Relaxed point defects in In2AlO4F (Pnma)

Each is one defect in a periodic cell, named by the atoms that it adds and removes. Nearby atoms may have rearranged, and its site needn't be the most stable one. Unless it was free, the lattice is the bulk crystal's, which may come from another functional.

One F vacancy (Al16F15In32O64, charge +1), loosely relaxed in r2SCAN+rVV10:
127
Lattice="7.1405 -6.7411 0 7.1405 6.7411 0 0 0 15.0305" pbc="T T T"
O 5.982 0.84 0.132
O 5.982 4.213 0.132
O 5.993 -2.526 0.156
O 13.133 0.837 0.157
F 4.183 2.526 0.743
F 4.187 -0.851 0.753
F 11.327 -0.837 0.753
F 11.349 2.526 0.768
In 7.947 -5.903 1.241
In 7.945 -2.528 1.243
In 7.928 0.844 1.246
In 7.928 4.208 1.247
Al 4.556 -2.529 1.321
Al 4.54 0.84 1.291
Al 11.696 0.841 1.323
Al 4.539 4.213 1.291
O 2.896 -2.539 2.118
O 10.03 -2.526 2.107
O 2.889 0.837 2.108
O 10.036 0.85 2.118
O 7.768 -4.217 2.6
O 7.772 -0.843 2.605
O 7.766 2.526 2.598
O 7.772 5.896 2.605
O 5.484 -2.52 2.803
O 5.473 0.84 2.759
O 12.623 0.831 2.805
O 5.474 4.213 2.758
In 9.706 -4.215 3.528
In 2.591 -0.873 3.525
In 9.73 -0.818 3.525
In 9.7 2.526 3.558
In 6.129 -4.215 3.947
In 13.268 -0.863 3.933
In 6.127 -0.826 3.933
In 6.112 2.526 3.924
O 9.104 -2.496 4.718
O 1.97 0.804 4.72
O 9.072 0.84 4.748
O 9.071 4.211 4.747
O 4.224 -0.87 4.925
O 11.364 -0.82 4.925
O 4.183 2.527 4.902
O 11.343 2.526 4.925
O 6.458 0.845 5.374
O 6.459 4.209 5.374
O 6.525 -5.773 5.486
O 6.523 -2.656 5.487
Al 8.153 -2.381 6.141
Al 1.013 0.693 6.141
In 11.493 -2.537 6.245
In 4.349 0.849 6.243
Al 8.106 0.875 6.188
Al 8.108 4.179 6.188
In 4.344 -2.544 6.28
In 11.483 0.855 6.28
F 7.726 -0.792 6.772
F 7.72 2.527 6.781
F 7.726 5.845 6.773
O 9.44 -2.626 7.358
O 9.531 0.845 7.381
O 2.299 0.939 7.359
O 9.532 4.209 7.38
O 4.709 2.527 7.637
O 4.711 -4.215 7.678
O 11.836 -0.858 7.654
O 4.694 -0.829 7.654
F 6.523 -5.881 8.234
F 6.522 -2.547 8.237
F 6.497 0.841 8.269
F 6.498 4.212 8.269
In 2.759 -0.855 8.787
Al 6.157 -0.85 8.831
In 9.899 -0.833 8.785
Al 13.298 -0.839 8.831
In 2.803 2.526 8.82
Al 6.155 2.526 8.831
In 9.904 2.527 8.796
Al 6.141 -4.215 8.868
O 7.811 -4.215 9.628
O 7.814 -0.849 9.625
O 7.801 2.527 9.644
O 7.815 5.904 9.625
O 2.942 -2.532 10.123
O 10.082 -2.51 10.099
O 2.942 0.822 10.1
O 10.082 0.844 10.122
O 5.208 -4.215 10.315
O 5.218 -0.858 10.288
O 12.359 -0.83 10.288
O 5.169 2.527 10.261
In 8.154 -2.526 11.084
In 1.013 0.839 11.085
In 8.158 0.841 11.088
In 8.158 4.213 11.088
In 4.582 -2.528 11.489
In 4.587 0.836 11.468
In 11.722 0.841 11.489
In 4.587 4.219 11.468
O 8.815 -4.215 12.241
O 1.659 -0.842 12.262
O 8.798 -0.844 12.263
O 8.8 2.526 12.265
O 6.523 -5.897 12.442
O 6.524 -2.532 12.442
O 6.518 0.841 12.424
O 6.518 4.213 12.425
O 4.261 -0.844 12.913
O 11.401 -0.844 12.913
O 4.264 2.527 12.904
O 11.401 2.526 12.927
Al 9.752 -4.215 13.707
Al 2.61 -0.846 13.719
Al 9.75 -0.842 13.719
Al 9.748 2.526 13.723
In 6.355 -4.215 13.785
In 6.365 -0.843 13.773
In 6.363 2.527 13.766
In 6.365 5.897 13.773
F 2.969 -2.53 14.289
F 10.109 -2.529 14.282
F 2.969 0.841 14.282
F 10.109 0.842 14.289
O 8.314 -4.215 14.884
O 1.174 -0.849 14.895
O 8.314 -0.841 14.896
O 8.308 2.526 14.894

One F vacancy (Al16F15In32O64, charge -1), loosely relaxed in r2SCAN+rVV10:
127
Lattice="7.1405 -6.7411 0 7.1405 6.7411 0 0 0 15.0305" pbc="T T T"
O 5.972 -2.529 0.141
O 5.969 0.84 0.137
O 13.112 0.841 0.142
O 5.969 4.214 0.137
F 4.176 -0.846 0.747
F 11.316 -0.841 0.747
F 4.184 2.527 0.742
F 11.316 2.526 0.744
In 7.929 -5.899 1.259
Al 4.536 -2.531 1.323
In 7.929 -2.531 1.259
Al 4.53 0.841 1.322
In 7.918 0.84 1.259
Al 11.675 0.843 1.323
Al 4.532 4.212 1.322
In 7.919 4.212 1.259
O 2.879 -2.532 2.119
O 10.019 -2.533 2.111
O 2.878 0.844 2.111
O 10.019 0.842 2.119
O 7.748 -4.215 2.586
O 7.747 -0.842 2.583
O 7.749 2.526 2.59
O 7.748 5.894 2.583
O 5.481 -2.535 2.777
O 5.487 0.835 2.771
O 12.62 0.845 2.777
O 5.487 4.218 2.772
In 9.659 -4.215 3.589
In 2.539 -0.852 3.571
In 9.678 -0.839 3.571
In 9.675 2.525 3.576
In 6.124 -4.216 3.979
In 6.126 -0.855 3.97
In 13.268 -0.835 3.97
In 6.116 2.526 3.959
O 9.047 -2.503 4.729
O 1.908 0.813 4.729
O 9.029 0.844 4.739
O 9.031 4.205 4.739
O 4.187 -0.854 4.919
O 11.328 -0.836 4.919
O 4.186 2.527 4.907
O 11.308 2.524 4.924
O 6.434 -5.863 5.415
O 6.434 -2.569 5.416
O 6.441 0.835 5.4
O 6.442 4.218 5.4
Al 8.101 -5.728 6.198
Al 8.101 -2.701 6.199
Al 8.092 0.807 6.206
Al 8.093 4.244 6.205
In 4.351 -2.533 6.265
In 11.483 -2.53 6.253
In 4.34 0.841 6.252
In 11.491 0.842 6.266
F 7.769 -0.905 6.726
F 7.774 5.957 6.726
F 7.75 2.526 6.751
O 9.544 -2.56 7.38
O 9.532 0.834 7.377
O 2.403 0.874 7.38
O 9.533 4.218 7.378
O 4.719 -4.216 7.673
O 4.736 -0.843 7.663
O 11.878 -0.848 7.663
O 4.752 2.527 7.65
F 6.524 -5.898 8.285
F 6.525 -2.532 8.286
F 6.556 0.837 8.252
F 6.56 4.216 8.252
In 2.764 2.527 8.749
Al 6.176 -4.215 8.829
In 9.913 -0.853 8.753
In 2.772 -0.834 8.753
Al 6.181 -0.842 8.824
Al 13.322 -0.846 8.824
Al 6.187 2.527 8.812
In 9.919 2.526 8.763
O 7.833 -0.843 9.638
O 7.837 2.526 9.634
O 7.833 5.896 9.639
O 7.821 -4.215 9.656
O 2.96 -2.523 10.111
O 10.1 -2.534 10.115
O 2.96 0.846 10.115
O 10.1 0.835 10.11
O 5.235 -4.214 10.295
O 5.252 -0.838 10.296
O 12.393 -0.849 10.295
O 5.255 2.528 10.283
In 8.169 -2.531 11.078
In 1.029 0.844 11.078
In 8.17 0.84 11.074
In 8.171 4.214 11.075
In 4.602 -2.526 11.461
In 4.603 0.846 11.458
In 11.742 0.84 11.46
In 4.604 4.21 11.458
O 8.81 -4.214 12.262
O 1.665 -0.842 12.258
O 8.805 -0.844 12.258
O 8.808 2.526 12.255
O 6.53 -5.899 12.439
O 6.53 -2.529 12.439
O 6.532 0.843 12.436
O 6.533 4.211 12.436
O 4.263 -0.844 12.909
O 11.403 -0.844 12.909
O 4.266 2.528 12.909
O 11.403 2.527 12.911
Al 9.753 -4.214 13.718
Al 2.61 -0.844 13.715
Al 9.75 -0.844 13.715
Al 9.75 2.526 13.715
In 6.358 -4.214 13.78
In 6.357 -0.844 13.777
In 6.356 2.527 13.777
In 6.357 5.898 13.777
F 2.963 -2.53 14.276
F 10.108 -2.528 14.277
F 2.969 0.841 14.277
F 10.104 0.841 14.277
O 8.309 -4.215 14.885
O 1.168 -0.844 14.884
O 8.309 -0.843 14.884
O 8.307 2.526 14.886

One O vacancy (Al16F16In32O63, charge +2), loosely relaxed in r2SCAN+rVV10:
127
Lattice="7.1405 -6.7411 0 7.1405 6.7411 0 0 0 15.0305" pbc="T T T"
O 12.997 0.845 0.007
O 5.917 -2.446 0.087
O 6.188 0.844 0.104
O 5.916 4.133 0.087
F 11.311 -0.86 0.765
F 11.309 2.548 0.764
F 4.076 -0.685 0.939
F 4.075 2.372 0.939
In 7.608 -5.898 1.24
Al 4.886 0.844 1.206
In 8.137 0.845 1.171
Al 4.51 -2.497 1.289
In 7.842 -2.516 1.291
Al 11.654 0.844 1.258
Al 4.511 4.185 1.29
In 7.842 4.203 1.291
O 2.9 -2.527 2.185
O 10.041 -2.527 2.185
O 10.084 0.844 2.161
O 7.873 -4.262 2.612
O 7.717 -0.758 2.588
O 12.782 0.844 2.612
O 7.717 2.446 2.59
O 7.873 5.949 2.612
O 5.59 -2.539 2.684
O 5.592 4.225 2.684
O 5.064 0.844 2.897
In 9.663 -0.813 3.589
In 9.664 2.5 3.589
In 9.69 -4.067 3.695
In 2.549 -0.989 3.696
In 6.137 -4.211 3.947
In 13.276 -0.844 3.946
In 6.095 -0.85 3.967
In 6.096 2.536 3.969
O 1.98 0.843 4.626
O 8.984 -2.438 4.774
O 9.069 0.844 4.782
O 8.985 4.123 4.776
O 11.351 -0.834 4.877
O 11.352 2.52 4.878
O 4.185 -0.89 4.963
O 4.186 2.576 4.963
O 6.499 -5.899 5.321
O 6.436 -2.531 5.391
O 6.457 0.843 5.353
O 6.436 4.219 5.391
Al 1.021 0.843 6.123
Al 8.104 0.843 6.227
In 11.486 0.843 6.246
In 4.381 -2.559 6.305
Al 8.067 -2.5 6.256
In 11.521 -2.495 6.305
In 4.408 0.843 6.292
Al 8.068 4.187 6.256
F 7.793 -4.228 6.69
F 7.796 5.914 6.692
F 7.701 -0.819 6.793
F 7.702 2.506 6.792
O 2.438 0.844 7.313
O 9.541 -2.512 7.381
O 9.549 0.843 7.389
O 9.542 4.197 7.381
O 4.747 -4.234 7.637
O 11.887 -0.821 7.637
O 4.748 -0.855 7.665
O 4.749 2.542 7.665
F 6.553 -5.898 8.237
F 6.568 -2.544 8.223
F 6.567 4.23 8.224
F 6.523 0.844 8.274
Al 6.181 -4.226 8.826
In 2.783 -0.84 8.753
Al 6.188 -0.848 8.838
In 9.945 -0.838 8.788
Al 13.321 -0.828 8.826
In 2.782 2.526 8.752
Al 6.188 2.535 8.839
In 9.945 2.524 8.788
O 7.829 -4.221 9.629
O 7.839 -0.848 9.64
O 7.839 2.534 9.64
O 7.829 5.908 9.629
O 2.945 -2.516 10.113
O 10.085 -2.538 10.113
O 2.949 0.843 10.091
O 10.079 0.843 10.139
O 5.198 -4.203 10.257
O 5.241 -0.837 10.294
O 12.338 -0.85 10.257
O 5.24 2.525 10.294
In 8.165 -2.538 11.055
In 1.031 0.844 11.069
In 8.162 0.844 11.07
In 8.164 4.226 11.055
In 11.737 0.844 11.444
In 4.578 -2.505 11.451
In 4.58 0.844 11.464
In 4.578 4.192 11.452
O 8.772 -4.21 12.288
O 8.726 -0.859 12.324
O 1.632 -0.843 12.288
O 8.723 2.547 12.325
O 6.511 -5.897 12.389
O 6.511 -2.549 12.378
O 6.523 0.843 12.406
O 6.51 4.237 12.377
O 11.373 -0.862 12.89
O 4.254 -0.814 12.93
O 4.253 2.501 12.932
O 11.372 2.549 12.889
In 6.34 -4.195 13.703
Al 9.728 -4.23 13.733
In 6.463 -0.864 13.67
Al 9.769 -0.884 13.726
Al 2.588 -0.824 13.733
In 6.464 2.553 13.669
Al 9.768 2.571 13.726
In 6.341 5.883 13.705
F 10.088 0.843 14.311
F 10.156 -2.582 14.371
F 3.016 -2.471 14.371
F 2.918 0.843 14.353
O 8.235 -4.224 14.922
O 8.362 -0.9 14.925
O 1.095 -0.829 14.923
O 8.362 2.588 14.925

One O vacancy (Al16F16In32O63, charge +1, atomic moments summing to 0.6 μB), loosely relaxed in r2SCAN+rVV10:
127
Lattice="7.1405 -6.7411 0 7.1405 6.7411 0 0 0 15.0305" pbc="T T T"
O 13.042 0.844 0.046
O 5.917 -2.453 0.09
O 6.167 0.844 0.11
O 5.917 4.14 0.089
F 11.319 -0.849 0.751
F 11.318 2.536 0.75
F 4.086 -0.703 0.884
F 4.087 2.391 0.884
Al 4.845 0.844 1.207
In 8.123 0.844 1.184
In 7.708 -5.898 1.27
Al 4.505 -2.504 1.291
In 7.848 -2.513 1.289
Al 11.677 0.844 1.281
Al 4.507 4.191 1.291
In 7.847 4.201 1.29
O 2.888 -2.539 2.153
O 10.03 -2.515 2.153
O 10.085 0.844 2.158
O 7.813 -4.217 2.616
O 7.725 -0.763 2.593
O 12.769 0.844 2.65
O 7.725 2.45 2.595
O 7.814 5.905 2.617
O 5.559 -2.524 2.697
O 5.562 4.211 2.697
O 5.127 0.844 2.883
In 9.697 -4.147 3.626
In 2.559 -0.905 3.625
In 9.669 -0.834 3.586
In 9.67 2.52 3.586
In 6.129 -4.207 3.954
In 6.094 -0.845 3.964
In 13.269 -0.848 3.954
In 6.093 2.532 3.965
O 1.936 0.844 4.694
O 9.017 -2.489 4.757
O 9.089 0.844 4.784
O 9.021 4.176 4.759
O 11.345 -0.843 4.888
O 11.345 2.528 4.888
O 4.186 -0.874 4.962
O 4.186 2.562 4.962
O 6.466 -5.898 5.36
O 6.444 -2.526 5.393
O 6.464 0.844 5.364
O 6.446 4.214 5.394
Al 8.087 -2.513 6.228
Al 0.98 0.843 6.168
Al 8.106 0.844 6.22
In 11.475 0.843 6.239
Al 8.089 4.2 6.228
In 4.372 -2.545 6.289
In 11.513 -2.51 6.29
In 4.38 0.843 6.28
F 7.763 -4.218 6.737
F 7.765 5.904 6.739
F 7.722 -0.83 6.782
F 7.724 2.518 6.782
O 2.414 0.844 7.348
O 9.541 -2.517 7.382
O 9.545 0.843 7.395
O 9.542 4.203 7.383
O 4.741 -4.225 7.638
O 11.881 -0.83 7.638
O 4.741 -0.845 7.673
O 4.741 2.532 7.673
F 6.549 -2.534 8.248
F 6.547 4.22 8.248
F 6.54 -5.898 8.253
F 6.533 0.844 8.27
Al 6.176 -4.22 8.823
In 2.777 -0.838 8.756
Al 6.184 -0.843 8.839
In 9.944 -0.84 8.783
Al 13.317 -0.835 8.823
In 2.776 2.525 8.755
Al 6.183 2.529 8.84
In 9.945 2.526 8.783
O 7.823 -4.219 9.633
O 7.839 -0.845 9.639
O 7.839 2.532 9.639
O 7.823 5.906 9.633
O 2.949 -2.517 10.112
O 10.089 -2.538 10.111
O 2.953 0.844 10.1
O 10.084 0.843 10.136
O 5.199 -4.204 10.259
O 5.248 -0.835 10.301
O 12.339 -0.85 10.259
O 5.247 2.522 10.302
In 8.166 -2.536 11.057
In 1.034 0.843 11.073
In 8.165 0.843 11.07
In 8.165 4.224 11.057
In 11.741 0.844 11.448
In 4.581 -2.509 11.456
In 4.58 0.844 11.473
In 4.581 4.195 11.457
O 8.793 -4.207 12.27
O 8.739 -0.857 12.31
O 1.651 -0.846 12.271
O 8.736 2.545 12.312
O 6.518 -5.897 12.399
O 6.515 -2.552 12.387
O 6.527 0.843 12.411
O 6.515 4.24 12.386
O 11.382 -0.854 12.89
O 4.26 -0.82 12.928
O 4.26 2.507 12.929
O 11.38 2.541 12.889
In 6.345 -4.2 13.732
Al 9.73 -4.222 13.73
In 6.452 -0.863 13.688
Al 9.768 -0.876 13.722
Al 2.59 -0.832 13.729
In 6.453 2.551 13.686
Al 9.767 2.563 13.722
In 6.346 5.887 13.732
F 10.158 -2.566 14.344
F 3.018 -2.488 14.344
F 2.915 0.844 14.313
F 10.087 0.844 14.291
O 8.249 -4.201 14.903
O 1.11 -0.853 14.903
O 8.356 -0.888 14.914
O 8.356 2.576 14.915

One Al vacancy (Al15F16In32O64, charge -3), relaxed in r2SCAN+rVV10:
127
Lattice="7.1405 -6.7411 0 7.1405 6.7411 0 0 0 15.0305" pbc="T T T"
O 5.977 -2.539 0.127
O 5.975 0.842 0.147
O 13.095 0.842 0.079
O 5.977 4.223 0.127
F 4.197 -0.858 0.735
F 11.301 -0.849 0.714
F 4.199 2.543 0.735
F 11.301 2.534 0.713
In 7.887 -5.899 1.265
Al 4.539 -2.537 1.333
In 7.913 -2.539 1.276
Al 4.519 0.842 1.32
In 7.94 0.842 1.254
Al 11.651 0.843 1.276
Al 4.539 4.223 1.333
In 7.913 4.224 1.277
O 2.853 0.843 2.024
O 2.885 -2.528 2.128
O 10.025 -2.528 2.127
O 10.012 0.843 2.108
O 7.744 -4.222 2.586
O 7.741 -0.839 2.58
O 7.74 2.525 2.579
O 7.743 5.907 2.587
O 12.647 0.843 2.674
O 5.53 -2.549 2.75
O 5.46 0.842 2.775
O 5.529 4.236 2.751
In 9.654 -4.243 3.598
In 9.646 -0.864 3.597
In 2.513 -0.812 3.598
In 9.645 2.55 3.597
In 6.111 -4.252 3.99
In 6.12 -0.846 3.985
In 13.251 -0.802 3.991
In 6.119 2.532 3.984
O 8.946 -2.563 4.734
O 8.961 0.843 4.709
O 8.945 4.249 4.734
O 2.179 0.843 4.782
O 4.209 -0.94 4.887
O 11.259 -0.879 4.911
O 4.21 2.625 4.886
O 11.259 2.566 4.911
O 6.295 -5.897 5.288
O 6.425 -2.543 5.396
O 6.406 0.843 5.392
O 6.424 4.23 5.395
In 4.026 0.843 6.13
Al 8.059 -2.635 6.241
Al 8.052 0.844 6.201
In 11.55 0.844 6.245
Al 8.058 4.321 6.242
In 4.382 -2.52 6.292
In 11.523 -2.535 6.291
F 7.747 -0.876 6.748
F 7.745 2.562 6.749
F 7.481 -4.071 7.106
F 7.479 5.759 7.106
O 9.536 0.844 7.34
O 9.551 -2.546 7.354
O 9.55 4.231 7.354
O 2.496 0.843 7.547
O 4.731 -4.2 7.644
O 11.871 -0.856 7.644
O 4.745 -0.827 7.651
O 4.745 2.513 7.651
F 6.6 0.843 8.216
F 6.444 -5.898 8.436
F 6.454 -2.449 8.422
F 6.457 4.135 8.422
Al 6.298 -4.194 8.705
In 2.775 -0.812 8.748
In 9.943 -0.849 8.721
In 2.775 2.499 8.748
In 9.942 2.534 8.721
Al 6.298 5.879 8.705
Al 6.156 -0.785 8.824
Al 6.156 2.47 8.824
O 7.858 -0.811 9.626
O 7.858 2.496 9.627
O 7.88 -4.19 9.687
O 7.88 5.875 9.687
O 2.991 -2.529 10.092
O 10.131 -2.527 10.092
O 10.134 0.842 10.08
O 5.318 -4.188 10.228
O 12.458 -0.869 10.227
O 2.977 0.842 10.225
O 5.297 -0.79 10.33
O 5.296 2.474 10.33
In 8.193 -2.522 11.051
In 1.05 0.842 11.071
In 8.193 0.842 11.058
In 8.194 4.207 11.052
In 4.648 -2.536 11.406
In 11.82 0.842 11.351
In 4.648 4.22 11.406
In 4.607 0.842 11.516
O 8.821 -0.84 12.245
O 8.824 2.524 12.245
O 8.791 -4.193 12.288
O 1.651 -0.863 12.288
O 6.551 -5.899 12.412
O 6.553 -2.513 12.426
O 6.553 4.197 12.427
O 6.563 0.842 12.463
O 4.275 -0.865 12.922
O 11.425 -0.842 12.868
O 4.275 2.548 12.922
O 11.425 2.525 12.869
In 6.38 -4.21 13.743
Al 9.758 -4.204 13.722
Al 2.618 -0.853 13.722
Al 9.777 -0.844 13.691
Al 9.778 2.527 13.692
In 6.379 5.894 13.743
In 6.367 -0.848 13.781
In 6.367 2.532 13.781
F 2.971 0.842 14.246
F 2.97 -2.538 14.27
F 10.111 -2.519 14.27
F 10.127 0.841 14.26
O 8.312 -4.209 14.892
O 1.171 -0.848 14.891
O 8.324 -0.843 14.876
O 8.325 2.527 14.877

One Al vacancy (Al15F16In32O64, charge -2, atomic moments summing to 0.9 μB), loosely relaxed in r2SCAN+rVV10:
127
Lattice="7.1405 -6.7411 0 7.1405 6.7411 0 0 0 15.0305" pbc="T T T"
O 5.97 -2.53 0.125
O 13.097 0.842 0.077
O 5.97 4.215 0.125
O 5.97 0.842 0.158
F 11.3 -0.848 0.712
F 11.301 2.533 0.712
F 4.174 -0.845 0.77
F 4.175 2.53 0.771
In 7.942 0.842 1.241
In 7.869 -5.899 1.277
Al 4.536 -2.539 1.323
In 7.907 -2.531 1.262
Al 4.528 0.842 1.347
Al 11.65 0.842 1.267
Al 4.535 4.225 1.323
In 7.908 4.217 1.263
O 2.882 -2.545 2.129
O 10.022 -2.511 2.128
O 10.014 0.843 2.108
O 2.867 0.843 2.155
O 7.762 -4.219 2.602
O 7.741 -0.841 2.576
O 7.741 2.526 2.576
O 7.762 5.904 2.603
O 5.519 -2.549 2.75
O 12.653 0.843 2.666
O 5.475 0.842 2.795
O 5.517 4.236 2.751
In 9.659 -4.174 3.586
In 2.519 -0.881 3.586
In 9.645 -0.843 3.591
In 9.645 2.529 3.592
In 6.102 -4.245 3.976
In 6.125 -0.851 3.973
In 13.243 -0.809 3.977
In 6.124 2.537 3.973
O 8.951 -2.546 4.747
O 8.944 0.843 4.71
O 8.951 4.233 4.747
O 2.145 0.843 4.83
O 4.188 -0.896 4.881
O 11.264 -0.868 4.908
O 4.188 2.581 4.881
O 11.264 2.555 4.909
O 6.332 -5.896 5.266
O 6.413 -2.528 5.39
O 6.402 0.843 5.412
O 6.413 4.215 5.39
Al 8.048 -2.618 6.248
In 4.216 0.843 6.204
Al 8.063 0.844 6.216
Al 8.048 4.305 6.248
In 4.37 -2.523 6.283
In 11.51 -2.533 6.282
In 11.575 0.843 6.257
F 7.742 -0.872 6.758
F 7.741 2.558 6.759
F 7.488 -4.071 7.089
F 7.486 5.758 7.088
O 9.552 -2.543 7.349
O 9.544 0.844 7.344
O 9.552 4.229 7.35
O 2.523 0.843 7.439
O 4.735 -4.198 7.634
O 11.875 -0.859 7.633
O 4.753 -0.831 7.651
O 4.753 2.517 7.652
F 6.593 0.843 8.223
F 6.45 -5.899 8.411
F 6.457 -2.453 8.409
F 6.459 4.137 8.41
Al 6.292 -4.196 8.708
In 2.757 -0.813 8.72
In 9.949 -0.847 8.729
In 2.756 2.499 8.72
In 9.947 2.532 8.729
Al 6.293 5.88 8.707
Al 6.168 -0.792 8.84
Al 6.167 2.477 8.84
O 7.858 -0.813 9.632
O 7.858 2.497 9.633
O 7.882 -4.194 9.673
O 7.882 5.878 9.673
O 2.989 -2.522 10.083
O 10.128 -2.533 10.083
O 10.133 0.843 10.082
O 5.314 -4.19 10.224
O 12.454 -0.867 10.223
O 2.97 0.843 10.161
O 5.28 -0.793 10.326
O 5.279 2.477 10.326
In 8.196 -2.527 11.054
In 1.049 0.842 11.062
In 8.195 0.842 11.066
In 8.197 4.212 11.054
In 4.641 -2.536 11.406
In 11.817 0.842 11.356
In 4.641 4.22 11.406
In 4.593 0.842 11.502
O 8.822 -0.845 12.244
O 8.825 2.529 12.243
O 8.795 -4.206 12.287
O 1.655 -0.85 12.286
O 6.55 -5.9 12.407
O 6.55 -2.514 12.423
O 6.551 4.199 12.423
O 6.556 0.843 12.456
O 4.269 -0.852 12.922
O 11.423 -0.846 12.868
O 4.268 2.535 12.922
O 11.424 2.529 12.869
In 6.374 -4.21 13.738
Al 9.756 -4.212 13.726
Al 2.616 -0.846 13.726
Al 9.777 -0.846 13.69
Al 9.778 2.53 13.691
In 6.373 5.894 13.739
In 6.361 -0.842 13.773
In 6.361 2.527 13.774
F 2.972 -2.532 14.279
F 10.113 -2.526 14.279
F 2.971 0.842 14.293
F 10.126 0.841 14.261
O 8.31 -4.216 14.905
O 1.169 -0.841 14.904
O 8.322 -0.844 14.873
O 8.322 2.528 14.873

One In vacancy (Al16F16In31O64, charge -3), relaxed in r2SCAN+rVV10:
127
Lattice="7.1405 -6.7411 0 7.1405 6.7411 0 0 0 15.0305" pbc="T T T"
O 5.921 -2.497 0.147
O 5.967 0.844 0.086
O 5.921 4.186 0.148
F 4.144 -0.797 0.735
F 4.145 2.487 0.735
F 11.263 -0.869 0.782
F 11.263 2.558 0.784
In 7.922 -2.616 1.25
Al 4.496 -2.489 1.303
In 7.846 0.845 1.325
Al 11.639 0.844 1.285
Al 4.497 4.179 1.304
In 7.922 4.305 1.251
Al 4.604 0.845 1.353
O 10.01 -2.551 2.115
O 2.869 -2.5 2.114
O 9.95 0.845 2.08
O 3.175 0.845 2.381
O 7.79 -0.916 2.619
O 7.789 2.604 2.619
O 7.754 -4.084 2.72
O 5.79 0.843 2.653
O 7.753 5.773 2.72
O 5.406 -2.499 2.784
O 12.442 0.843 2.824
O 5.407 4.185 2.785
In 9.643 -4.255 3.53
In 9.711 -0.861 3.526
In 2.502 -0.797 3.53
In 9.711 2.551 3.526
In 6.112 -4.227 3.894
In 6.144 -0.861 3.945
In 13.252 -0.827 3.895
In 6.144 2.547 3.946
O 9.082 0.845 4.738
O 9.159 -2.517 4.819
O 9.159 4.205 4.819
O 4.213 -0.826 4.893
O 11.341 -0.84 4.912
O 1.971 0.845 4.859
O 4.213 2.514 4.893
O 11.342 2.527 4.911
O 6.453 -5.897 5.407
O 6.468 -2.516 5.401
O 6.462 0.843 5.395
O 6.468 4.205 5.401
In 4.314 -2.515 6.207
Al 8.11 -2.526 6.198
In 11.454 -2.539 6.206
Al 0.937 0.844 6.238
In 4.283 0.844 6.215
Al 8.114 0.844 6.178
In 11.507 0.844 6.229
Al 8.11 4.213 6.198
F 7.727 -4.201 6.799
F 7.761 -0.833 6.779
F 7.759 2.521 6.778
F 7.73 5.889 6.798
O 9.531 -2.528 7.412
O 2.371 0.844 7.43
O 9.552 0.844 7.376
O 9.531 4.214 7.412
O 4.736 -4.204 7.637
O 4.723 -0.838 7.644
O 11.876 -0.85 7.637
O 4.724 2.526 7.644
F 6.521 -5.898 8.26
F 6.518 -2.515 8.275
F 6.517 0.843 8.278
F 6.52 4.202 8.275
Al 6.174 -4.206 8.815
In 2.801 -0.849 8.79
Al 6.159 -0.838 8.831
In 9.941 -0.838 8.774
Al 13.314 -0.849 8.815
In 2.801 2.536 8.79
Al 6.16 2.525 8.831
In 9.941 2.525 8.774
O 7.823 -4.209 9.619
O 7.82 -0.837 9.638
O 7.82 2.524 9.639
O 7.823 5.896 9.619
O 2.961 -2.55 10.115
O 10.102 -2.503 10.115
O 2.982 0.844 10.094
O 10.097 0.844 10.123
O 5.218 -4.214 10.263
O 5.209 -0.846 10.284
O 12.359 -0.84 10.263
O 5.208 2.534 10.284
In 8.161 -2.536 11.087
In 1.046 0.844 11.071
In 8.171 0.844 11.088
In 8.161 4.224 11.087
In 4.594 -2.532 11.496
In 4.577 0.844 11.507
In 11.769 0.844 11.484
In 4.594 4.22 11.496
O 8.951 -4.213 12.137
O 1.813 -0.84 12.137
O 8.778 -0.853 12.276
O 8.778 2.542 12.276
O 6.57 -5.897 12.409
O 6.524 -2.563 12.426
O 6.532 0.845 12.412
O 6.524 4.251 12.426
O 4.291 -0.832 12.934
O 11.376 -0.829 12.873
O 4.29 2.52 12.934
O 11.375 2.517 12.873
Al 9.722 -4.194 13.708
Al 2.582 -0.859 13.708
Al 9.737 -0.846 13.739
Al 9.737 2.534 13.739
In 6.391 -0.861 13.779
In 6.391 2.55 13.78
In 6.342 -4.248 13.869
In 6.343 5.937 13.869
F 2.841 0.844 14.23
F 10.073 0.845 14.247
F 3.066 -2.549 14.274
F 10.205 -2.504 14.273
O 8.263 -3.968 14.7
O 8.263 5.656 14.699
O 8.301 -0.836 14.903
O 8.301 2.526 14.903
O 12.854 0.845 15.018
